Relaxed structures from a DFT study of a free-standing (001) film of 6 cation layers cut from polar orthorhombic (Pca21) HfO2; polar axis c, in-plane lattice relaxed, with areas as cut, with 1 × (OH⁻ added on the positive face and H⁺ added on the negative face) per 26 Å² cell

They can include metastable forms, forms that only their symmetry keeps from distorting, and reference structures, such as a clean host or a free molecule. Many lattices were held, and may come from another functional. Learned potentials proposed many of the starting structures, and made any amorphous part.

A film (2 H, 12 Hf and 25 O atoms), relaxed in r2SCAN+rVV10:
39
Lattice="5.0147 0 0 0 5.2247 0 0 0 29.8" pbc="T T F"
H 1.406 2.063 7.018
O 2.124 1.396 7.119
O 0.323 3.297 7.736
O 4.378 0.522 8.182
Hf 3.697 2.335 8.385
Hf 1.163 5.068 8.397
O 2.647 3.86 9.371
O 2.176 1.258 9.631
O 4.509 2.041 10.324
O 0.41 4.585 10.322
Hf 3.624 0.177 10.777
Hf 1.327 2.774 10.843
O 2.722 3.957 12.003
O 2.273 1.343 12.093
O 4.596 0.63 12.693
O 0.409 3.24 12.74
Hf 3.671 2.409 13.317
Hf 1.326 5.036 13.314
O 2.716 3.843 14.549
O 2.28 1.226 14.588
O 4.619 1.928 15.193
O 0.379 4.546 15.202
Hf 3.649 0.154 15.822
Hf 1.349 2.772 15.82
O 2.281 1.361 17.112
O 2.703 3.97 17.071
O 4.607 0.653 17.696
O 0.371 3.268 17.697
Hf 1.305 5.043 18.324
Hf 3.709 2.4 18.378
O 2.681 3.858 19.521
O 2.257 1.221 19.617
O 4.639 1.916 20.298
O 0.29 4.513 20.25
Hf 1.452 2.823 20.817
Hf 3.508 0.087 20.858
O 2.564 4.033 22.019
O 2.399 1.467 22.161
H 2.817 2.075 22.782

A film (2 H, 12 Hf and 25 O atoms), relaxed in r2SCAN+rVV10:
39
Lattice="5.0147 0 0 0 5.2247 0 0 0 29.7" pbc="T T F"
H 1.44 2.059 7.012
O 2.158 1.393 7.115
O 0.357 3.295 7.735
O 4.412 0.52 8.179
Hf 3.73 2.333 8.383
Hf 1.197 5.066 8.395
O 2.681 3.858 9.369
O 2.21 1.256 9.629
O 4.544 2.039 10.321
O 0.445 4.583 10.319
Hf 3.659 0.175 10.774
Hf 1.362 2.772 10.841
O 2.757 3.955 12
O 2.308 1.341 12.089
O 4.632 0.628 12.689
O 0.445 3.238 12.738
Hf 3.706 2.407 13.313
Hf 1.362 5.035 13.311
O 2.754 3.842 14.547
O 2.318 1.224 14.582
O 4.656 1.925 15.19
O 0.417 4.546 15.2
Hf 3.685 0.153 15.821
Hf 1.385 2.77 15.816
O 2.319 1.357 17.099
O 2.744 3.965 17.073
O 4.642 0.652 17.704
O 0.408 3.265 17.688
Hf 1.341 5.035 18.326
Hf 3.737 2.407 18.367
O 2.722 3.852 19.527
O 2.301 1.238 19.592
O 0.333 4.501 20.238
O 4.664 1.92 20.329
Hf 3.55 0.103 20.819
Hf 1.497 2.828 20.859
O 2.564 4.091 22.016
O 2.356 1.414 22.17
H 1.958 0.703 22.688

A film (2 H, 12 Hf and 25 O atoms), relaxed in r2SCAN+rVV10:
39
Lattice="5.0147 0 0 0 5.2247 0 0 0 29.6" pbc="T T F"
O 2.058 1.4 7.012
H 0.905 2.575 7.089
O 0.26 3.28 7.404
O 4.384 0.485 8.042
Hf 3.531 2.241 8.136
Hf 1.209 5.141 8.174
O 2.609 3.832 9.112
O 2.17 1.239 9.472
O 4.501 2.042 10.124
O 0.427 4.576 10.128
Hf 3.665 0.175 10.589
Hf 1.3 2.78 10.666
O 2.731 3.961 11.798
O 2.281 1.348 11.908
O 4.61 0.635 12.496
O 0.416 3.248 12.555
Hf 3.672 2.415 13.12
Hf 1.346 5.046 13.119
O 2.291 1.234 14.397
O 2.727 3.852 14.351
O 4.63 1.937 14.998
O 0.393 4.557 15.011
Hf 3.663 0.163 15.63
Hf 1.358 2.781 15.626
O 2.292 1.371 16.919
O 2.715 3.978 16.876
O 4.617 0.662 17.503
O 0.382 3.278 17.503
Hf 1.317 5.053 18.129
Hf 3.719 2.41 18.184
O 2.692 3.868 19.327
O 2.267 1.231 19.423
O 4.649 1.926 20.104
O 0.301 4.523 20.057
Hf 1.463 2.833 20.623
Hf 3.519 0.097 20.664
O 2.575 4.042 21.825
O 2.409 1.477 21.967
H 2.827 2.086 22.588

A film (2 H, 12 Hf and 25 O atoms), relaxed in r2SCAN+rVV10 with the lattice free:
39
Lattice="4.9634 -0.0581 0 -0.0605 5.2536 0 0 0 29.9" pbc="T T F"
H 1.354 2.051 7.022
O 2.07 1.386 7.14
O 0.268 3.325 7.725
O 4.311 0.481 8.235
Hf 3.615 2.302 8.414
Hf 1.078 5.077 8.426
O 2.569 3.846 9.396
O 2.125 1.239 9.663
O 4.437 2.008 10.354
O 0.348 4.593 10.355
Hf 3.592 0.142 10.801
Hf 1.299 2.777 10.879
O 2.664 3.955 12.039
O 2.232 1.325 12.119
O 4.544 0.588 12.736
O 0.376 3.253 12.774
Hf 1.252 5.05 13.35
Hf 3.597 2.379 13.358
O 2.238 1.207 14.629
O 2.654 3.837 14.581
O 4.554 1.892 15.231
O 0.332 4.569 15.257
Hf 3.621 0.12 15.863
Hf 1.322 2.778 15.866
O 2.245 1.346 17.148
O 2.646 3.967 17.118
O 0.335 3.279 17.737
O 4.554 0.61 17.759
Hf 3.631 2.369 18.427
Hf 1.231 5.051 18.372
O 2.622 3.851 19.565
O 2.217 1.202 19.667
O 0.249 4.535 20.302
O 4.569 1.876 20.36
Hf 3.486 0.055 20.9
Hf 1.419 2.82 20.877
O 2.515 4.026 22.082
O 2.331 1.435 22.201
H 2.733 1.99 22.878
